Relaxed structures: Fm-3m ZrN(100) on Pm-3m LaAlO3(100)

5 cells of ZrN(100) on 4 of LaAlO3(100), with [031] along [010]; the film is strained by +4.2% and +4.2% in the plane and −1.4% along its normal. The learned potential PET-MAD placed the film on the substrate, for up to three pairs of terminations. DFT then relaxed up to 6 Å on each side of the interface, with the rest of the substrate held and the rest of the film rigid, and the same atoms of each slab alone.

The interface (20 Al, 20 La, 30 N, 60 O and 30 Zr atoms), relaxed in r2SCAN+rVV10:
160
Lattice="7.5497 0 0 0 7.5497 0 0 0 46.08" pbc="T T F"
O 5.663 3.775 6.982
O 1.887 1.883 8.287
La 3.934 3.773 8.275
La 7.397 3.777 8.273
O 1.878 5.673 8.288
O 5.656 1.515 8.436
O 5.662 6.032 8.437
La 3.807 -0.001 8.555
La 7.521 7.549 8.556
O 5.663 3.773 10.067
Al 1.887 1.929 10.219
Al 1.886 5.62 10.219
O 1.889 0 10.253
O 0 1.873 10.268
O 3.774 1.874 10.271
Al 5.662 1.863 10.297
O 0 5.674 10.273
O 3.774 5.673 10.269
Al 5.662 5.685 10.298
O 1.887 3.775 10.353
O 5.662 7.548 10.559
La 0.033 0.003 12.191
La 3.739 0.002 12.19
O 1.886 1.855 12.167
O 5.664 2.01 12.169
La 0.015 3.777 12.16
La 3.756 3.777 12.159
O 5.661 5.537 12.168
O 1.888 5.694 12.168
O 1.887 0 14.056
O 5.662 0 14.056
O 0 1.887 14.056
Al 1.887 1.887 14.056
O 3.775 1.887 14.056
Al 5.662 1.887 14.056
O 1.887 3.775 14.056
O 5.662 3.775 14.056
O 0 5.662 14.056
Al 1.887 5.662 14.056
O 3.775 5.662 14.056
Al 5.662 5.662 14.056
La 0 0 15.943
La 3.775 0 15.943
O 1.887 1.887 15.943
O 5.662 1.887 15.943
La 0 3.775 15.943
La 3.775 3.775 15.943
O 1.887 5.662 15.943
O 5.662 5.662 15.943
O 1.887 0 17.831
O 5.662 0 17.831
O 0 1.887 17.831
Al 1.887 1.887 17.831
O 3.775 1.887 17.831
Al 5.662 1.887 17.831
O 1.887 3.775 17.831
O 5.662 3.775 17.831
O 0 5.662 17.831
Al 1.887 5.662 17.831
O 3.775 5.662 17.831
Al 5.662 5.662 17.831
La 0 0 19.718
La 3.775 0 19.718
O 1.887 1.887 19.718
O 5.662 1.887 19.718
La 0 3.775 19.718
La 3.775 3.775 19.718
O 1.887 5.662 19.718
O 5.662 5.662 19.718
O 5.665 3.775 21.451
O 1.89 0 21.554
O 0.02 1.871 21.619
Al 1.898 1.869 21.601
O 3.777 1.871 21.623
Al 5.67 1.916 21.615
Al 5.653 5.634 21.615
Al 1.877 5.681 21.601
O 3.754 5.675 21.619
O 7.547 5.684 21.624
O 5.66 0 21.747
O 1.885 3.775 21.669
La 0.096 0.008 23.519
O 1.932 1.758 23.549
O 5.724 2.18 23.498
La 0.071 3.771 23.495
La 3.702 3.779 23.495
O 5.598 5.37 23.498
O 1.842 5.793 23.549
La 3.678 7.543 23.519
O 5.662 0.001 24.968
O 1.887 3.775 25.147
Al 5.762 1.73 25.24
Al 5.561 5.821 25.24
O 3.985 1.987 25.399
O 7.493 2.162 25.439
O 3.829 5.392 25.439
O 7.339 5.563 25.398
O 1.886 0.001 25.545
Al 2.086 1.983 25.523
Al 1.687 5.568 25.522
N 2.352 2.168 27.528
N 1.419 5.384 27.528
Zr 0.159 2.773 27.666
N 5.66 3.777 27.652
Zr 3.612 4.781 27.666
Zr 1.885 0.002 27.802
N 7.203 0.647 27.812
Zr 4.615 1.527 27.796
Zr 6.705 6.027 27.796
N 4.117 6.907 27.813
Zr 2.622 2.298 29.912
N 0.355 2.99 29.877
N 3.415 4.564 29.877
Zr 1.148 5.256 29.911
N 1.885 0.002 29.973
Zr 7.107 0.779 29.993
N 4.898 1.507 29.984
Zr 5.66 3.777 29.959
N 6.421 6.047 29.984
Zr 4.211 6.775 29.994
Zr 1.885 0.002 32.204
N 7.169 0.757 32.204
Zr 4.904 1.512 32.204
N 2.639 2.267 32.204
Zr 0.375 3.022 32.204
N 5.659 3.777 32.204
Zr 3.394 4.532 32.204
N 1.13 5.287 32.204
Zr 6.414 6.042 32.204
N 4.149 6.797 32.204
N 1.885 0.002 34.463
Zr 7.169 0.757 34.463
N 4.904 1.512 34.463
Zr 2.639 2.267 34.463
N 0.375 3.022 34.463
Zr 5.659 3.777 34.463
N 3.394 4.532 34.463
Zr 1.13 5.287 34.463
N 6.414 6.042 34.463
Zr 4.149 6.797 34.463
Zr 1.883 0.001 36.711
N 7.169 0.756 36.748
Zr 4.903 1.511 36.711
N 2.639 2.266 36.748
Zr 0.374 3.021 36.711
N 5.659 3.776 36.748
Zr 3.393 4.53 36.711
N 1.129 5.286 36.748
Zr 6.413 6.04 36.711
N 4.149 6.796 36.748
Zr 7.169 0.756 38.863
Zr 2.639 2.266 38.863
Zr 5.659 3.776 38.863
Zr 1.129 5.286 38.863
Zr 4.149 6.796 38.863
N 1.886 0.002 39.025
N 4.906 1.512 39.025
N 0.376 3.022 39.025
N 3.396 4.532 39.025
N 6.416 6.042 39.025

The strained slab of Fm-3m ZrN(100) alone (30 N and 30 Zr atoms), relaxed in r2SCAN+rVV10:
60
Lattice="7.5497 0 0 0 7.5497 0 0 0 25.6" pbc="T T F"
N 7.164 0.763 7.137
N 2.634 2.273 7.136
N 5.654 3.783 7.137
N 1.124 5.293 7.136
N 4.144 6.803 7.137
Zr 1.879 0.008 7.271
Zr 4.898 1.518 7.271
Zr 0.369 3.027 7.271
Zr 3.388 4.538 7.271
Zr 6.409 6.048 7.271
N 1.879 0.008 9.373
Zr 7.163 0.763 9.444
N 4.899 1.518 9.373
Zr 2.634 2.273 9.444
N 0.369 3.028 9.373
Zr 5.654 3.783 9.444
N 3.389 4.538 9.373
Zr 1.124 5.293 9.444
N 6.409 6.048 9.373
Zr 4.144 6.803 9.444
Zr 1.879 0.008 11.671
N 7.163 0.763 11.671
Zr 4.899 1.518 11.671
N 2.634 2.273 11.671
Zr 0.369 3.028 11.671
N 5.654 3.783 11.671
Zr 3.389 4.538 11.671
N 1.124 5.293 11.671
Zr 6.409 6.048 11.671
N 4.144 6.803 11.671
N 1.879 0.008 13.929
Zr 7.163 0.763 13.929
N 4.899 1.518 13.929
Zr 2.634 2.273 13.929
N 0.369 3.028 13.929
Zr 5.654 3.783 13.929
N 3.389 4.538 13.929
Zr 1.124 5.293 13.929
N 6.409 6.048 13.929
Zr 4.144 6.803 13.929
Zr 1.878 0.006 16.177
N 7.163 0.762 16.214
Zr 4.898 1.516 16.177
N 2.634 2.272 16.214
Zr 0.368 3.026 16.177
N 5.654 3.782 16.214
Zr 3.388 4.536 16.177
N 1.124 5.292 16.214
Zr 6.407 6.046 16.177
N 4.144 6.802 16.214
Zr 7.163 0.762 18.33
Zr 2.633 2.272 18.33
Zr 5.653 3.782 18.33
Zr 1.123 5.292 18.33
Zr 4.143 6.802 18.33
N 1.88 0.008 18.491
N 4.9 1.518 18.491
N 0.37 3.027 18.491
N 3.39 4.537 18.491
N 6.41 6.047 18.491

The interface (20 Al, 20 La, 30 N, 60 O and 30 Zr atoms), relaxed in r2SCAN+rVV10:
160
Lattice="7.5497 0 0 0 7.5497 0 0 0 44.8" pbc="T T F"
O 0.111 2.016 6.698
O 3.663 2.019 6.697
O 0.109 5.532 6.698
O 3.662 5.53 6.697
O 5.662 7.549 6.71
Al 5.663 1.917 6.752
O 5.663 3.774 6.798
Al 5.663 5.633 6.752
Al 1.887 1.713 6.857
Al 1.886 5.838 6.858
O 1.888 0 6.987
La 3.849 0.001 8.579
La 7.475 0.002 8.578
O 5.661 1.831 8.594
O 1.887 2.134 8.601
La 3.841 3.777 8.572
La 7.483 3.776 8.573
O 1.887 5.41 8.601
O 5.661 5.715 8.594
O 1.886 7.548 10.367
Al 1.888 1.913 10.484
O 3.782 1.868 10.482
Al 5.662 1.879 10.503
O 7.543 1.874 10.482
O 5.661 3.774 10.452
Al 1.888 5.634 10.484
O 3.781 5.678 10.482
Al 5.662 5.668 10.502
O 7.543 5.672 10.482
O 5.666 7.549 10.512
O 1.892 3.774 10.618
La 0 0 12.365
La 3.775 0 12.365
O 1.887 1.887 12.365
O 5.662 1.887 12.365
La 0 3.775 12.365
La 3.775 3.775 12.365
O 1.887 5.662 12.365
O 5.662 5.662 12.365
O 1.887 0 14.252
O 5.662 0 14.252
O 0 1.887 14.252
Al 1.887 1.887 14.252
O 3.775 1.887 14.252
Al 5.662 1.887 14.252
O 1.887 3.775 14.252
O 5.662 3.775 14.252
O 0 5.662 14.252
Al 1.887 5.662 14.252
O 3.775 5.662 14.252
Al 5.662 5.662 14.252
La 0 0 16.14
La 3.775 0 16.14
O 1.887 1.887 16.14
O 5.662 1.887 16.14
La 0 3.775 16.14
La 3.775 3.775 16.14
O 1.887 5.662 16.14
O 5.662 5.662 16.14
O 1.887 0 18.027
O 5.662 0 18.027
O 0 1.887 18.027
Al 1.887 1.887 18.027
O 3.775 1.887 18.027
Al 5.662 1.887 18.027
O 1.887 3.775 18.027
O 5.662 3.775 18.027
O 0 5.662 18.027
Al 1.887 5.662 18.027
O 3.775 5.662 18.027
Al 5.662 5.662 18.027
La 3.788 0.007 19.9
O 5.669 1.836 19.93
O 1.91 2.006 19.92
La 0.007 3.77 19.924
La 3.767 3.779 19.924
O 1.865 5.544 19.92
O 5.657 5.713 19.93
La 7.535 7.542 19.9
O 1.884 0 21.505
O 5.659 3.774 21.749
O 0.011 1.881 21.814
Al 1.908 1.868 21.808
O 3.813 1.877 21.845
Al 5.686 1.909 21.848
Al 5.639 5.64 21.848
Al 1.867 5.682 21.808
O 3.763 5.676 21.813
O 7.511 5.665 21.847
O 5.666 0 21.931
O 1.892 3.775 21.964
La 0.054 0.123 23.608
O 1.962 1.475 23.643
O 1.815 6.075 23.645
La 3.725 7.427 23.608
La 3.797 3.626 23.746
La 7.529 3.923 23.747
O 5.784 2.014 23.866
O 5.54 5.533 23.866
O 1.889 3.775 24.875
N 4.17 3.03 26.728
N 7.158 4.505 26.728
N 5.664 7.543 26.734
N 1.113 1.435 26.811
Zr 6.348 2.195 26.847
Zr 1.889 3.758 26.825
Zr 4.978 5.345 26.847
N 2.671 6.104 26.813
Zr 3.331 0.767 26.963
Zr 0.455 6.767 26.961
N 3.393 0.75 29.05
N 6.402 2.25 28.996
N 4.928 5.285 28.996
N 0.388 6.784 29.049
Zr 1.102 1.53 29.092
Zr 4.159 3.042 29.061
N 1.89 3.767 29.073
Zr 7.171 4.492 29.061
Zr 2.678 6.003 29.092
Zr 5.666 7.542 29.069
Zr 3.4 0.747 31.313
N 1.135 1.502 31.313
Zr 6.42 2.257 31.313
N 4.155 3.012 31.313
Zr 1.89 3.767 31.313
N 7.175 4.522 31.313
Zr 4.91 5.277 31.313
N 2.645 6.032 31.313
Zr 0.38 6.787 31.313
N 5.665 7.542 31.313
N 3.4 0.747 33.571
Zr 1.135 1.502 33.571
N 6.42 2.257 33.571
Zr 4.155 3.012 33.571
N 1.89 3.767 33.571
Zr 7.175 4.522 33.571
N 4.91 5.277 33.571
Zr 2.645 6.032 33.571
N 0.38 6.787 33.571
Zr 5.665 7.542 33.571
Zr 3.399 0.746 35.819
Zr 6.419 2.256 35.819
Zr 1.889 3.765 35.819
Zr 4.909 5.275 35.819
Zr 0.379 6.785 35.819
N 1.135 1.501 35.856
N 4.155 3.011 35.856
N 7.175 4.521 35.856
N 2.645 6.031 35.856
N 5.665 7.541 35.856
Zr 1.135 1.501 37.972
Zr 4.155 3.011 37.972
Zr 7.175 4.521 37.972
Zr 2.645 6.031 37.972
Zr 5.665 7.541 37.972
N 3.401 0.747 38.133
N 6.421 2.257 38.133
N 1.891 3.767 38.133
N 4.911 5.277 38.133
N 0.382 6.787 38.133

The interface (20 Al, 20 La, 30 N, 60 O and 30 Zr atoms), relaxed in r2SCAN+rVV10:
160
Lattice="7.5497 0 0 0 7.5497 0 0 0 46.08" pbc="T T F"
O 5.934 1.886 6.755
O 5.935 5.662 6.756
La 7.214 0.001 6.966
La 7.213 3.775 6.966
O 1.81 0 8.447
O 1.813 3.774 8.448
O 0.097 1.887 8.602
Al 5.506 1.888 8.599
O 0.097 5.66 8.601
Al 5.505 5.664 8.598
O 5.719 0 8.74
O 5.716 3.775 8.739
Al 1.943 1.887 8.785
O 3.734 1.888 8.84
Al 1.943 5.662 8.784
O 3.733 5.665 8.839
La 3.81 0.002 10.53
La 3.811 3.779 10.529
La 7.515 0.005 10.564
O 1.842 1.884 10.586
O 5.708 1.887 10.552
La 7.513 3.778 10.564
O 1.843 5.661 10.585
O 5.706 5.66 10.552
O 1.887 0 12.45
O 5.662 0 12.45
O 0 1.887 12.45
Al 1.887 1.887 12.45
O 3.775 1.887 12.45
Al 5.662 1.887 12.45
O 1.887 3.775 12.45
O 5.662 3.775 12.45
O 0 5.662 12.45
Al 1.887 5.662 12.45
O 3.775 5.662 12.45
Al 5.662 5.662 12.45
La 0 0 14.337
La 3.775 0 14.337
O 1.887 1.887 14.337
O 5.662 1.887 14.337
La 0 3.775 14.337
La 3.775 3.775 14.337
O 1.887 5.662 14.337
O 5.662 5.662 14.337
O 1.887 0 16.225
O 5.662 0 16.225
O 0 1.887 16.225
Al 1.887 1.887 16.225
O 3.775 1.887 16.225
Al 5.662 1.887 16.225
O 1.887 3.775 16.225
O 5.662 3.775 16.225
O 0 5.662 16.225
Al 1.887 5.662 16.225
O 3.775 5.662 16.225
Al 5.662 5.662 16.225
La 0 0 18.112
La 3.775 0 18.112
O 1.887 1.887 18.112
O 5.662 1.887 18.112
La 0 3.775 18.112
La 3.775 3.775 18.112
O 1.887 5.662 18.112
O 5.662 5.662 18.112
O 5.681 0.001 20.001
O 0.003 1.908 20.042
Al 1.884 1.891 20.011
O 3.764 1.866 19.964
Al 5.66 1.891 19.995
O 1.905 3.775 20.006
O 5.639 3.776 19.989
O 0.008 5.644 20.005
Al 1.881 5.659 20.007
O 3.769 5.685 19.999
Al 5.671 5.66 19.992
O 1.867 7.549 20.036
O 1.967 1.92 21.931
O 5.558 1.903 21.864
La 0.047 3.786 21.947
La 3.738 3.778 21.87
O 1.925 5.627 21.926
O 5.647 5.653 21.866
La 0.028 7.542 21.942
La 3.74 7.549 21.856
O 7.497 1.885 23.596
Al 5.714 1.909 23.654
Al 5.736 5.655 23.661
O 7.526 5.677 23.705
O 1.961 7.542 23.7
O 1.918 3.776 23.819
O 5.605 0.013 23.867
Al 1.711 1.86 23.889
O 3.842 1.919 23.925
O 5.604 3.779 23.919
O 3.879 5.65 23.864
Al 1.768 5.688 23.898
La 3.679 0.059 25.432
La 3.566 3.789 25.457
O 1.905 1.718 25.781
O 2.285 5.722 25.854
Zr 1.395 1.451 27.806
N 5.185 4.933 27.93
N 3.654 0.445 28.001
N 6.734 1.976 27.978
N 2.179 3.55 28.032
Zr 2.652 5.784 28.031
Zr 7.386 4.231 28.111
N 0.559 6.514 28.063
Zr 6.038 7.231 28.124
Zr 4.583 2.697 28.216
Zr 3.605 0.471 30.244
N 1.404 1.26 30.175
N 7.417 4.267 30.228
N 2.876 5.761 30.248
N 5.924 7.278 30.23
Zr 6.725 1.966 30.307
N 4.422 2.733 30.296
Zr 2.151 3.497 30.29
Zr 5.117 5.048 30.278
Zr 0.664 6.567 30.304
N 3.644 0.494 32.525
Zr 1.379 1.249 32.525
N 6.664 2.004 32.525
Zr 4.399 2.759 32.525
N 2.134 3.514 32.525
Zr 7.419 4.269 32.525
N 5.154 5.024 32.525
Zr 2.889 5.779 32.525
N 0.624 6.534 32.525
Zr 5.909 7.289 32.525
Zr 3.644 0.494 34.783
N 1.379 1.249 34.783
Zr 6.664 2.004 34.783
N 4.399 2.759 34.783
Zr 2.134 3.514 34.783
N 7.419 4.269 34.783
Zr 5.154 5.024 34.783
N 2.889 5.779 34.783
Zr 0.624 6.534 34.783
N 5.909 7.289 34.783
Zr 1.378 1.248 37.032
Zr 4.398 2.758 37.032
Zr 7.418 4.268 37.032
Zr 2.888 5.778 37.032
Zr 5.908 7.287 37.032
N 3.644 0.493 37.069
N 6.663 2.003 37.069
N 2.134 3.513 37.069
N 5.154 5.023 37.069
N 0.624 6.533 37.069
Zr 3.643 0.493 39.184
Zr 6.663 2.003 39.184
Zr 2.133 3.513 39.184
Zr 5.153 5.023 39.184
Zr 0.624 6.533 39.184
N 1.38 1.249 39.346
N 4.4 2.759 39.346
N 7.42 4.269 39.346
N 2.89 5.779 39.346
N 5.91 7.289 39.346
